Relaxed structures from a DFT study of the Si vacancy at the C core of the basal 90° Shockley partial in SiC (P63mc)

They can include metastable forms and reference structures, such as a clean host or a free molecule. Learned potentials proposed many of the starting structures, and made any amorphous part.

The defect in the dipole's cell (C448Si447), relaxed in r2SCAN:
895
Lattice="19.5527 -20.1928 -1.5565 17.7566 20.1928 1.5522 0 0 12.3107" pbc="T T T"
C 8.882 -5.5 -0.068
C 17.584 -17.965 -0.017
Si 19.376 -17.343 -0.013
C 19.46 -15.45 -0.012
Si 15.942 -14.794 -0.012
Si 21.249 -14.827 -0.012
C 15.972 -12.903 -0.012
C 21.287 -12.923 -0.012
Si 14.207 -12.272 -0.013
Si 19.515 -12.289 -0.011
Si 24.855 -12.31 -0.015
C 14.204 -10.398 -0.014
C 19.521 -10.396 -0.011
C 24.866 -10.398 -0.011
Si 12.428 -9.785 -0.016
Si 17.742 -9.764 -0.011
Si 23.084 -9.757 -0.01
Si 28.434 -9.758 -0.011
C 12.407 -7.909 -0.023
C 17.718 -7.871 -0.011
C 23.075 -7.845 -0.008
C 28.441 -7.83 -0.006
Si 8.879 -7.351 -0.039
Si 14.166 -7.276 -0.015
Si 19.488 -7.241 -0.009
Si 24.857 -7.199 -0.007
Si 30.234 -7.203 -0.015
C 14.121 -5.397 -0.013
C 19.433 -5.35 -0.008
C 24.827 -5.286 -0.002
C 30.259 -5.287 -0.02
Si 10.629 -4.866 -0.024
Si 5.398 -4.837 -0.019
Si 15.867 -4.744 -0.008
Si 21.198 -4.707 -0.008
Si 32.08 -4.688 -0.012
Si 26.617 -4.618 0.032
C 5.473 -2.966 -0.011
C 10.622 -3.026 -0.014
C 15.761 -2.852 -0.001
C 21.082 -2.811 -0.011
C 32.162 -2.782 -0.018
Si 3.787 -2.25 0.005
Si 13.974 -2.246 0.001
Si 19.261 -2.197 -0.006
Si 24.64 -2.116 0.013
Si 30.374 -2.106 -0.029
C 13.766 -0.358 0.023
C 19.052 -0.312 -0.003
C 36.016 -0.304 -0.01
C 26.562 -2.683 0.092
C 4.069 -0.357 0.061
Si 5.984 0.23 0.119
Si 11.973 0.252 0.071
Si 27.171 0.537 0.371
Si 9.403 0.255 1.227
C 8.061 -3.024 1.356
Si 25.079 0.533 1.404
C 20.237 -17.982 1.529
C 22.126 -15.469 1.529
C 16.81 -15.432 1.526
Si 23.926 -14.855 1.524
Si 18.589 -14.809 1.526
C 13.327 -12.88 1.527
C 18.626 -12.913 1.527
C 23.957 -12.942 1.525
Si 16.858 -12.28 1.526
Si 22.182 -12.298 1.527
C 11.549 -10.407 1.524
C 16.86 -10.396 1.526
C 22.192 -10.396 1.529
C 27.541 -10.406 1.528
Si 9.772 -9.806 1.521
Si 15.083 -9.773 1.525
Si 20.409 -9.763 1.529
Si 25.761 -9.755 1.528
C 9.762 -7.94 1.507
C 15.059 -7.889 1.523
C 20.39 -7.862 1.53
C 25.761 -7.832 1.532
Si 11.524 -7.316 1.52
Si 16.821 -7.254 1.527
Si 22.166 -7.226 1.531
Si 27.548 -7.187 1.537
C 6.254 -5.468 1.514
C 11.5 -5.452 1.521
C 16.767 -5.368 1.53
C 22.116 -5.331 1.532
C 27.555 -5.267 1.548
Si 8.022 -4.874 1.451
Si 13.234 -4.779 1.526
Si 18.522 -4.725 1.531
Si 23.89 -4.676 1.535
Si 29.383 -4.655 1.533
C 2.882 -2.877 1.535
C 13.156 -2.888 1.539
C 18.406 -2.832 1.534
C 23.773 -2.782 1.536
C 29.454 -2.758 1.533
Si 6.361 -2.369 1.519
Si 11.384 -2.295 1.524
Si 16.603 -2.215 1.54
Si 21.935 -2.176 1.533
Si 33.116 -2.172 1.525
C 1.35 -0.32 1.544
C 21.691 -0.293 1.531
C 33.362 -0.28 1.498
Si 19.891 0.328 1.541
Si 35.164 0.337 1.52
Si 29.928 0.396 1.524
C 8.98 2.123 1.46
C 3.365 2.189 1.546
C 19.727 2.22 1.543
Si 5.198 2.788 1.541
Si 10.766 2.777 1.536
Si 21.471 2.863 1.541
Si 31.861 2.895 1.543
C 5.258 4.692 1.538
C 10.699 4.675 1.543
C 16.074 4.715 1.547
C 21.399 4.747 1.546
C 31.924 4.781 1.542
Si 7.062 5.317 1.523
Si 12.48 5.327 1.546
Si 17.843 5.356 1.545
Si 28.428 5.459 1.547
C 7.08 7.236 1.536
C 12.45 7.236 1.545
C 17.801 7.25 1.544
C 23.12 7.28 1.546
C 28.428 7.323 1.541
Si 10.659 7.862 1.545
Si 16.017 7.873 1.546
Si 21.343 7.884 1.544
Si 26.652 7.915 1.547
C 10.66 9.778 1.546
C 16.008 9.767 1.546
C 21.328 9.761 1.541
C 26.644 9.776 1.536
Si 14.231 10.406 1.547
Si 19.557 10.392 1.543
Si 24.867 10.38 1.538
C 24.864 12.247 1.532
C 14.251 12.312 1.548
C 19.568 12.281 1.543
Si 16.039 12.93 1.546
Si 21.342 12.889 1.539
C 16.094 14.824 1.547
C 21.38 14.766 1.539
Si 17.889 15.448 1.546
C 18.003 17.344 1.55
Si 16.256 17.994 1.549
Si 27.66 -2.092 1.608
C 11.157 -0.404 1.602
C 16.386 -0.329 1.556
Si 3.162 0.298 1.558
Si 14.565 0.289 1.581
C 14.391 2.183 1.558
C 30.086 2.289 1.558
C 24.913 2.385 1.552
Si 16.16 2.824 1.551
Si 26.665 2.991 1.602
C 26.667 4.846 1.573
Si 23.149 5.401 1.551
C 28.157 -0.239 1.737
C 6.749 -0.53 1.752
C 8.27 -0.522 2.461
Si 8.801 -2.353 2.898
Si 8.88 -7.34 3.041
C 8.873 -5.478 3.014
Si 10.611 -4.825 3.045
Si 24.68 -2.12 3.045
C 24.409 -0.238 3.001
C 30.821 -0.247 3.014
Si 22.553 0.358 3.05
Si 7.947 2.733 2.995
C 7.958 4.652 3.042
C 17.58 -17.964 3.064
Si 19.373 -17.343 3.068
C 19.458 -15.45 3.067
Si 15.953 -14.781 3.066
Si 21.247 -14.826 3.067
C 15.979 -12.896 3.066
C 21.286 -12.923 3.067
Si 14.21 -12.274 3.067
Si 19.514 -12.289 3.067
Si 24.858 -12.315 3.064
C 14.206 -10.401 3.065
C 19.521 -10.396 3.067
C 24.868 -10.401 3.067
Si 12.431 -9.791 3.062
Si 17.741 -9.766 3.067
Si 23.085 -9.758 3.068
Si 28.433 -9.759 3.07
C 12.414 -7.921 3.055
C 17.717 -7.873 3.067
C 23.075 -7.846 3.069
C 28.441 -7.83 3.077
Si 14.169 -7.279 3.06
Si 19.487 -7.242 3.069
Si 24.858 -7.2 3.07
Si 30.234 -7.204 3.078
C 14.127 -5.402 3.061
C 19.43 -5.352 3.071
C 24.83 -5.29 3.071
C 30.261 -5.287 3.085
Si 5.404 -4.827 3.059
Si 15.869 -4.744 3.069
Si 21.196 -4.709 3.071
Si 32.086 -4.695 3.074
Si 26.62 -4.621 3.077
C 5.487 -2.949 3.064
C 10.567 -2.93 3.052
C 15.765 -2.85 3.077
C 21.076 -2.816 3.071
C 32.182 -2.8 3.077
C 26.57 -2.688 3.079
Si 3.778 -2.254 3.073
Si 13.974 -2.243 3.084
Si 19.258 -2.199 3.074
Si 30.412 -2.11 3.07
C 3.972 -0.355 3.102
C 13.703 -0.361 3.141
C 19.042 -0.315 3.073
C 36.001 -0.302 3.07
Si 5.765 0.236 3.135
Si 0.505 0.32 3.086
Si 17.243 0.312 3.086
Si 32.566 0.362 3.05
C 6.076 2.129 3.069
C 11.672 2.129 3.1
C 17.074 2.205 3.086
C 22.356 2.245 3.082
C 32.714 2.256 3.075
C 27.529 2.377 3.148
Si 2.495 2.827 3.088
Si 13.461 2.789 3.098
Si 18.828 2.843 3.081
Si 24.073 2.928 3.101
Si 34.49 2.871 3.075
Si 29.279 3 3.092
C 13.384 4.687 3.087
C 18.744 4.729 3.083
C 24.033 4.799 3.101
C 29.303 4.852 3.082
Si 9.764 5.288 3.076
Si 15.163 5.339 3.086
Si 20.503 5.372 3.083
Si 25.785 5.444 3.106
Si 31.073 5.438 3.081
C 9.762 7.215 3.082
C 15.126 7.242 3.084
C 20.465 7.26 3.082
C 25.771 7.31 3.089
Si 7.981 7.867 3.078
Si 13.337 7.865 3.086
Si 18.685 7.877 3.083
Si 23.995 7.901 3.084
Si 29.312 7.921 3.081
C 13.334 9.771 3.086
C 18.672 9.763 3.082
C 23.983 9.766 3.078
Si 11.554 10.423 3.086
Si 16.899 10.399 3.084
Si 22.211 10.385 3.079
C 11.568 12.346 3.087
C 16.917 12.297 3.084
C 22.215 12.264 3.078
Si 18.697 12.915 3.082
Si 23.989 12.86 3.072
Si 13.366 12.954 3.085
C 18.749 14.804 3.083
C 13.41 14.853 3.085
Si 20.534 15.421 3.08
Si 15.22 15.468 3.085
C 15.326 17.366 3.085
Si 18.908 17.976 3.089
Si 11.832 0.228 3.192
Si 27.877 0.565 3.443
Si 8.333 0.216 4.278
C 8.05 -3.008 4.486
Si 29.972 0.541 4.473
C 8.797 2.084 4.519
C 20.238 -17.981 4.606
C 22.126 -15.469 4.606
C 16.808 -15.434 4.605
Si 23.928 -14.857 4.604
Si 18.588 -14.811 4.607
C 13.324 -12.887 4.606
C 18.625 -12.914 4.606
C 23.958 -12.944 4.603
Si 16.859 -12.28 4.606
Si 22.182 -12.299 4.605
C 11.55 -10.408 4.601
C 16.859 -10.396 4.606
C 22.192 -10.397 4.606
C 27.54 -10.411 4.605
Si 9.773 -9.808 4.596
Si 15.083 -9.772 4.604
Si 20.41 -9.762 4.606
Si 25.761 -9.756 4.607
C 9.764 -7.945 4.579
C 15.058 -7.887 4.603
C 20.391 -7.861 4.607
C 25.76 -7.831 4.61
Si 11.525 -7.319 4.586
Si 16.821 -7.254 4.606
Si 22.169 -7.224 4.608
Si 27.543 -7.178 4.616
C 6.254 -5.471 4.589
C 11.502 -5.453 4.578
C 16.766 -5.369 4.609
C 22.123 -5.326 4.609
C 27.533 -5.243 4.627
Si 8.015 -4.87 4.55
Si 13.243 -4.795 4.601
Si 18.522 -4.726 4.61
Si 23.901 -4.67 4.608
Si 29.337 -4.603 4.61
C 2.88 -2.873 4.61
C 13.177 -2.915 4.612
C 18.406 -2.833 4.614
C 23.807 -2.767 4.599
C 29.335 -2.629 4.605
Si 11.412 -2.361 4.621
Si 6.367 -2.309 4.596
Si 16.605 -2.216 4.618
Si 21.946 -2.174 4.603
Si 33.127 -2.173 4.608
C 1.354 -0.32 4.632
C 16.403 -0.33 4.626
C 21.691 -0.294 4.58
C 33.363 -0.281 4.605
Si 14.595 0.29 4.644
Si 19.89 0.327 4.603
Si 35.162 0.337 4.615
Si 25.119 0.386 4.6
C 3.37 2.184 4.631
C 14.402 2.183 4.63
C 19.722 2.219 4.618
C 24.96 2.284 4.633
C 30.144 2.391 4.621
Si 10.687 2.689 4.61
Si 5.205 2.779 4.628
Si 16.165 2.826 4.625
Si 21.464 2.863 4.618
Si 31.895 2.938 4.616
C 10.659 4.623 4.619
C 5.261 4.684 4.62
C 16.076 4.715 4.623
C 21.396 4.749 4.622
C 26.665 4.833 4.648
C 31.944 4.81 4.618
Si 7.068 5.295 4.602
Si 12.457 5.3 4.622
Si 17.844 5.356 4.622
Si 23.143 5.414 4.627
Si 28.428 5.448 4.63
C 7.084 7.222 4.614
C 12.439 7.219 4.622
C 17.802 7.251 4.622
C 23.116 7.288 4.623
C 28.428 7.317 4.622
Si 10.655 7.858 4.621
Si 16.017 7.872 4.622
Si 21.341 7.887 4.621
Si 26.653 7.913 4.625
C 10.659 9.776 4.623
C 16.008 9.766 4.622
C 21.327 9.763 4.619
C 26.645 9.773 4.613
Si 14.231 10.407 4.623
Si 19.557 10.393 4.62
Si 24.869 10.38 4.615
C 24.867 12.249 4.609
C 14.25 12.313 4.624
C 19.569 12.283 4.62
Si 16.039 12.931 4.623
Si 21.344 12.892 4.617
C 16.092 14.825 4.623
C 21.384 14.772 4.616
Si 17.887 15.449 4.622
C 17.998 17.347 4.626
Si 16.25 17.995 4.626
Si 27.379 -2.064 4.674
C 6.589 -0.413 4.67
Si 3.169 0.293 4.654
Si 26.671 2.972 4.675
C 11.037 -0.529 4.823
C 26.895 -0.232 4.798
C 9.505 -0.551 5.465
Si 8.965 -2.382 5.962
C 17.584 -17.965 6.14
Si 19.377 -17.344 6.146
C 19.46 -15.451 6.145
Si 15.942 -14.794 6.143
Si 21.25 -14.828 6.146
C 15.972 -12.903 6.144
C 21.287 -12.924 6.145
Si 14.207 -12.272 6.143
Si 19.515 -12.289 6.144
Si 24.859 -12.317 6.142
C 14.204 -10.398 6.142
C 19.521 -10.396 6.145
C 24.868 -10.403 6.145
Si 12.428 -9.787 6.14
Si 17.742 -9.764 6.144
Si 23.086 -9.759 6.145
Si 28.434 -9.761 6.144
C 12.407 -7.911 6.135
C 17.718 -7.871 6.145
C 23.075 -7.847 6.147
C 28.442 -7.831 6.149
Si 8.88 -7.356 6.115
Si 14.167 -7.279 6.142
Si 19.488 -7.241 6.146
Si 24.857 -7.199 6.149
Si 30.234 -7.204 6.14
C 8.885 -5.507 6.086
C 14.123 -5.401 6.146
C 19.432 -5.35 6.148
C 30.259 -5.287 6.135
Si 10.637 -4.882 6.132
Si 5.398 -4.83 6.121
Si 15.868 -4.746 6.149
Si 21.198 -4.707 6.147
Si 32.08 -4.688 6.144
C 10.644 -3.05 6.141
C 5.467 -2.95 6.111
C 21.082 -2.811 6.145
C 32.162 -2.782 6.138
Si 30.374 -2.106 6.126
C 24.233 -0.262 6.104
C 36.013 -0.304 6.148
C 30.644 -0.215 6.079
Si 22.489 0.349 6.13
Si 32.499 0.372 6.124
Si 7.951 2.714 6.106
C 7.964 4.637 6.139
Si 23.989 12.858 6.148
C 24.827 -5.287 6.153
Si 26.617 -4.618 6.188
C 15.766 -2.854 6.157
C 26.562 -2.684 6.247
Si 13.98 -2.251 6.16
Si 3.774 -2.248 6.151
Si 19.261 -2.198 6.151
Si 24.64 -2.116 6.168
C 4.034 -0.355 6.205
C 13.781 -0.363 6.187
C 19.053 -0.313 6.155
Si 5.893 0.228 6.241
Si 11.989 0.23 6.227
Si 0.502 0.32 6.164
Si 17.239 0.312 6.169
C 6.098 2.127 6.181
C 11.691 2.124 6.152
C 17.071 2.204 6.166
C 22.347 2.244 6.153
C 32.702 2.258 6.154
C 27.517 2.354 6.227
Si 2.494 2.828 6.168
Si 13.468 2.798 6.159
Si 18.828 2.84 6.161
Si 24.067 2.932 6.155
Si 29.271 2.948 6.175
Si 34.486 2.868 6.157
C 13.386 4.691 6.161
C 18.744 4.728 6.161
C 24.03 4.801 6.159
C 29.296 4.821 6.168
Si 9.764 5.282 6.155
Si 15.164 5.34 6.16
Si 20.504 5.37 6.161
Si 25.785 5.441 6.18
Si 31.066 5.426 6.159
C 9.762 7.21 6.159
C 15.126 7.242 6.16
C 20.465 7.259 6.16
C 25.771 7.308 6.166
Si 7.981 7.86 6.156
Si 13.337 7.862 6.16
Si 18.685 7.876 6.16
Si 23.995 7.9 6.162
Si 29.312 7.922 6.158
C 13.335 9.768 6.161
C 18.672 9.763 6.159
C 23.983 9.765 6.155
Si 11.556 10.417 6.162
Si 16.899 10.399 6.161
Si 22.211 10.385 6.157
C 11.574 12.334 6.165
C 16.916 12.297 6.161
C 22.215 12.264 6.154
Si 18.697 12.915 6.159
Si 13.368 12.951 6.165
C 13.416 14.85 6.167
C 18.748 14.805 6.16
Si 20.532 15.423 6.157
Si 15.223 15.467 6.164
C 15.333 17.365 6.166
Si 18.906 17.977 6.167
Si 27.171 0.537 6.526
Si 9.404 0.206 7.286
C 8.05 -3.043 7.504
Si 8.023 -4.888 7.606
Si 25.079 0.533 7.559
C 8.977 2.075 7.586
C 20.24 -17.983 7.687
C 22.128 -15.472 7.686
C 16.81 -15.431 7.682
Si 23.93 -14.861 7.683
Si 18.588 -14.809 7.682
C 13.327 -12.88 7.682
C 18.625 -12.912 7.682
C 23.958 -12.947 7.682
Si 16.858 -12.28 7.682
Si 22.183 -12.3 7.683
C 11.549 -10.408 7.68
C 16.859 -10.396 7.682
C 22.193 -10.398 7.684
C 27.542 -10.409 7.683
Si 9.772 -9.807 7.677
Si 15.083 -9.773 7.682
Si 20.409 -9.763 7.684
Si 25.762 -9.756 7.684
C 9.761 -7.941 7.664
C 15.059 -7.889 7.681
C 20.39 -7.863 7.685
C 25.762 -7.833 7.687
Si 11.524 -7.319 7.68
Si 16.821 -7.254 7.684
Si 22.166 -7.227 7.686
Si 27.548 -7.187 7.692
C 6.25 -5.471 7.66
C 11.499 -5.456 7.683
C 16.767 -5.368 7.688
C 22.116 -5.332 7.687
C 27.555 -5.267 7.703
Si 13.233 -4.781 7.684
Si 18.522 -4.725 7.688
Si 23.89 -4.677 7.69
Si 29.383 -4.655 7.689
C 2.882 -2.879 7.688
C 13.153 -2.89 7.697
C 18.406 -2.832 7.691
C 23.773 -2.782 7.692
C 29.454 -2.758 7.688
Si 6.333 -2.404 7.654
Si 11.379 -2.304 7.679
Si 16.602 -2.214 7.699
Si 21.935 -2.176 7.689
Si 33.117 -2.172 7.681
C 11.131 -0.415 7.747
C 1.349 -0.321 7.704
C 16.385 -0.329 7.717
C 21.691 -0.293 7.686
C 33.362 -0.28 7.655
Si 3.161 0.294 7.718
Si 14.563 0.289 7.744
Si 19.892 0.328 7.697
Si 35.165 0.336 7.678
Si 29.928 0.396 7.679
C 3.367 2.186 7.708
C 14.386 2.182 7.71
C 19.727 2.22 7.699
C 30.086 2.289 7.713
C 24.913 2.385 7.707
Si 5.201 2.779 7.708
Si 10.759 2.759 7.686
Si 16.158 2.823 7.703
Si 21.471 2.863 7.696
Si 31.861 2.895 7.698
C 5.26 4.683 7.7
C 10.694 4.661 7.695
C 16.073 4.714 7.7
C 21.399 4.747 7.701
C 26.667 4.846 7.728
C 31.924 4.781 7.697
Si 7.069 5.29 7.683
Si 12.475 5.319 7.701
Si 17.842 5.355 7.699
Si 23.149 5.401 7.706
Si 28.428 5.459 7.703
C 7.084 7.219 7.693
C 12.447 7.23 7.701
C 17.801 7.25 7.699
C 23.12 7.28 7.701
C 28.428 7.323 7.697
Si 10.658 7.856 7.699
Si 16.016 7.871 7.699
Si 21.343 7.884 7.699
Si 26.653 7.915 7.702
C 10.66 9.775 7.701
C 16.008 9.766 7.699
C 21.328 9.761 7.696
C 26.645 9.775 7.691
Si 14.231 10.406 7.7
Si 19.557 10.392 7.698
Si 24.867 10.378 7.692
C 24.865 12.244 7.685
C 14.251 12.311 7.702
C 19.568 12.282 7.697
Si 16.039 12.93 7.701
Si 21.343 12.89 7.693
C 16.093 14.824 7.702
C 21.38 14.77 7.692
Si 17.888 15.447 7.701
C 18.001 17.344 7.706
Si 16.254 17.994 7.705
Si 27.66 -2.092 7.763
C 6.69 -0.561 7.819
Si 26.665 2.991 7.757
C 28.157 -0.239 7.893
C 8.153 -0.642 8.307
Si 8.761 -2.318 9.06
C 17.579 -17.964 9.219
Si 19.373 -17.343 9.222
C 19.457 -15.449 9.222
Si 15.952 -14.78 9.221
Si 21.247 -14.826 9.222
C 15.978 -12.895 9.222
C 21.285 -12.923 9.221
Si 14.209 -12.274 9.223
Si 19.514 -12.289 9.222
Si 24.861 -12.317 9.218
C 14.206 -10.401 9.221
C 19.521 -10.396 9.223
C 24.869 -10.402 9.222
Si 12.43 -9.79 9.218
Si 17.742 -9.766 9.222
Si 23.086 -9.759 9.223
Si 28.434 -9.758 9.224
C 12.413 -7.92 9.213
C 17.717 -7.873 9.223
C 23.076 -7.847 9.224
C 28.441 -7.829 9.232
Si 8.878 -7.341 9.198
Si 14.168 -7.278 9.218
Si 19.487 -7.242 9.224
Si 24.858 -7.2 9.225
Si 30.234 -7.203 9.233
C 8.869 -5.48 9.171
C 14.124 -5.399 9.22
C 19.431 -5.352 9.226
C 24.83 -5.29 9.226
C 30.261 -5.287 9.24
Si 5.398 -4.845 9.208
Si 10.601 -4.816 9.2
Si 15.866 -4.742 9.226
Si 21.196 -4.709 9.226
Si 32.086 -4.695 9.229
Si 26.62 -4.62 9.232
C 5.477 -2.98 9.209
C 10.539 -2.913 9.204
C 15.758 -2.848 9.234
C 21.076 -2.816 9.227
C 32.182 -2.8 9.233
C 26.57 -2.688 9.234
Si 3.78 -2.258 9.226
Si 13.964 -2.239 9.241
Si 19.258 -2.199 9.23
Si 24.681 -2.12 9.2
Si 30.412 -2.11 9.225
C 19.043 -0.315 9.229
C 36.004 -0.302 9.228
C 24.41 -0.238 9.157
C 30.821 -0.248 9.17
Si 0.51 0.318 9.246
Si 17.243 0.313 9.243
Si 22.553 0.359 9.205
Si 32.565 0.362 9.206
C 6.106 2.097 9.23
C 17.072 2.206 9.24
C 22.356 2.245 9.237
C 32.714 2.256 9.231
Si 7.981 2.64 9.167
Si 2.499 2.824 9.248
Si 13.464 2.79 9.25
Si 18.827 2.843 9.236
Si 34.489 2.871 9.23
Si 29.279 3 9.248
C 7.975 4.613 9.203
C 13.387 4.689 9.241
C 18.744 4.73 9.237
C 29.302 4.852 9.237
Si 9.77 5.281 9.233
Si 15.165 5.34 9.24
Si 20.503 5.372 9.238
Si 31.073 5.438 9.236
C 9.763 7.211 9.237
C 15.127 7.243 9.239
C 20.465 7.26 9.237
C 25.771 7.31 9.245
Si 7.983 7.861 9.232
Si 13.34 7.869 9.239
Si 18.685 7.876 9.237
Si 23.995 7.9 9.24
Si 29.312 7.921 9.236
C 13.335 9.773 9.239
C 18.672 9.762 9.237
C 23.983 9.766 9.233
Si 11.555 10.423 9.239
Si 16.899 10.399 9.238
Si 22.21 10.384 9.234
C 11.568 12.346 9.242
C 16.916 12.297 9.239
C 22.213 12.262 9.232
Si 18.697 12.914 9.237
Si 23.987 12.857 9.222
Si 13.366 12.953 9.24
C 18.748 14.804 9.238
C 13.41 14.853 9.24
Si 20.533 15.419 9.234
Si 15.22 15.468 9.241
C 15.327 17.366 9.242
Si 18.908 17.976 9.245
C 3.997 -0.361 9.253
C 13.677 -0.357 9.299
Si 5.831 0.212 9.283
Si 11.786 0.24 9.348
C 11.673 2.136 9.255
C 27.529 2.377 9.304
Si 24.073 2.928 9.257
C 24.033 4.799 9.256
Si 25.785 5.444 9.262
Si 27.877 0.565 9.598
C 8.042 -2.993 10.646
Si 29.971 0.541 10.628
C 9.762 -7.943 10.736
Si 11.522 -7.312 10.742
C 6.252 -5.469 10.747
C 11.494 -5.443 10.734
Si 8.015 -4.865 10.706
C 21.692 -0.294 10.736
C 8.913 2.293 10.737
C 20.239 -17.981 10.759
C 22.127 -15.469 10.758
C 16.808 -15.433 10.76
Si 23.929 -14.857 10.753
Si 18.588 -14.81 10.761
C 13.324 -12.887 10.761
C 18.625 -12.913 10.761
C 23.959 -12.943 10.755
Si 16.858 -12.28 10.762
Si 22.182 -12.299 10.759
C 11.549 -10.408 10.757
C 16.859 -10.396 10.762
C 22.192 -10.397 10.761
C 27.54 -10.408 10.759
Si 9.773 -9.807 10.752
Si 15.083 -9.771 10.759
Si 20.41 -9.762 10.761
Si 25.761 -9.754 10.761
C 15.059 -7.886 10.758
C 20.392 -7.86 10.763
C 25.76 -7.83 10.765
Si 16.821 -7.253 10.761
Si 22.169 -7.224 10.763
Si 27.543 -7.178 10.77
C 16.766 -5.368 10.764
C 22.123 -5.326 10.764
C 27.533 -5.243 10.782
Si 13.234 -4.786 10.756
Si 18.521 -4.725 10.765
Si 23.901 -4.669 10.763
Si 29.337 -4.603 10.765
C 2.888 -2.875 10.77
C 13.155 -2.902 10.767
C 18.404 -2.832 10.768
C 23.807 -2.767 10.755
C 29.335 -2.629 10.761
Si 6.333 -2.366 10.758
Si 11.381 -2.339 10.774
Si 16.603 -2.214 10.772
Si 21.947 -2.173 10.759
Si 33.128 -2.173 10.763
Si 27.379 -2.064 10.829
C 6.462 -0.53 10.838
C 1.371 -0.321 10.79
C 16.397 -0.328 10.78
C 33.363 -0.281 10.761
Si 3.2 0.288 10.81
Si 14.585 0.293 10.795
Si 19.89 0.327 10.758
Si 35.163 0.337 10.77
Si 25.119 0.386 10.755
C 3.386 2.18 10.787
C 14.402 2.187 10.785
C 19.722 2.22 10.773
C 24.96 2.284 10.788
C 30.143 2.391 10.776
Si 10.745 2.745 10.782
Si 5.228 2.762 10.784
Si 16.166 2.828 10.78
Si 21.464 2.864 10.773
Si 31.894 2.938 10.772
Si 26.671 2.972 10.831
C 5.27 4.673 10.775
C 10.692 4.667 10.779
C 16.078 4.717 10.778
C 21.396 4.749 10.777
C 26.665 4.833 10.804
C 31.943 4.81 10.773
Si 7.078 5.284 10.754
Si 12.476 5.322 10.779
Si 17.845 5.357 10.777
Si 23.143 5.414 10.782
Si 28.428 5.448 10.786
C 7.087 7.217 10.766
C 12.449 7.234 10.778
C 17.803 7.251 10.777
C 23.116 7.288 10.779
C 28.428 7.317 10.777
Si 10.659 7.861 10.775
Si 16.018 7.873 10.777
Si 21.341 7.887 10.777
Si 26.653 7.914 10.781
C 10.66 9.778 10.777
C 16.008 9.767 10.777
C 21.327 9.763 10.774
C 26.644 9.774 10.769
Si 14.231 10.409 10.778
Si 19.556 10.392 10.776
Si 24.868 10.381 10.77
C 14.25 12.315 10.779
C 19.566 12.28 10.776
C 24.864 12.25 10.763
Si 16.039 12.931 10.778
Si 21.341 12.887 10.772
C 16.093 14.825 10.779
C 21.379 14.764 10.771
Si 17.889 15.449 10.778
C 18.002 17.346 10.784
Si 16.253 17.994 10.782
C 10.948 -0.496 10.996
C 26.895 -0.232 10.954
C 9.529 -0.497 11.764
Si 8.935 -2.337 12.117
C 30.643 -0.215 12.234
C 24.233 -0.262 12.259
Si 0.507 0.32 12.315
Si 17.238 0.313 12.321
Si 22.489 0.349 12.285
Si 32.498 0.373 12.278
C 6.133 2.126 12.337
C 11.71 2.146 12.319
C 17.071 2.205 12.321
C 22.347 2.245 12.308
C 32.702 2.258 12.309
Si 7.982 2.735 12.287
Si 2.496 2.828 12.317
Si 13.482 2.807 12.322
Si 18.828 2.841 12.316
Si 24.067 2.932 12.31
Si 29.27 2.948 12.33
Si 34.485 2.869 12.311
C 7.97 4.663 12.305
C 13.395 4.7 12.319
C 18.744 4.728 12.317
C 24.03 4.801 12.314
C 29.296 4.821 12.323
Si 9.773 5.3 12.312
Si 15.17 5.345 12.317
Si 20.504 5.371 12.317
Si 25.785 5.442 12.336
Si 31.066 5.427 12.314
C 9.765 7.223 12.315
C 15.13 7.246 12.317
C 20.465 7.259 12.316
C 25.771 7.309 12.321
Si 7.981 7.865 12.309
Si 13.342 7.87 12.317
Si 18.685 7.876 12.316
Si 23.995 7.9 12.317
Si 29.312 7.922 12.314
C 13.337 9.773 12.317
C 18.672 9.762 12.315
C 23.984 9.766 12.311
Si 11.557 10.419 12.318
Si 16.899 10.399 12.316
Si 22.211 10.385 12.312
C 11.574 12.335 12.32
C 16.916 12.297 12.317
C 22.215 12.263 12.31
Si 18.697 12.915 12.315
Si 23.989 12.859 12.304
Si 13.368 12.951 12.32
C 13.416 14.85 12.322
C 18.749 14.805 12.316
Si 20.535 15.421 12.314
Si 15.223 15.467 12.32
C 15.334 17.364 12.322
Si 18.913 17.976 12.325
C 27.517 2.354 12.382
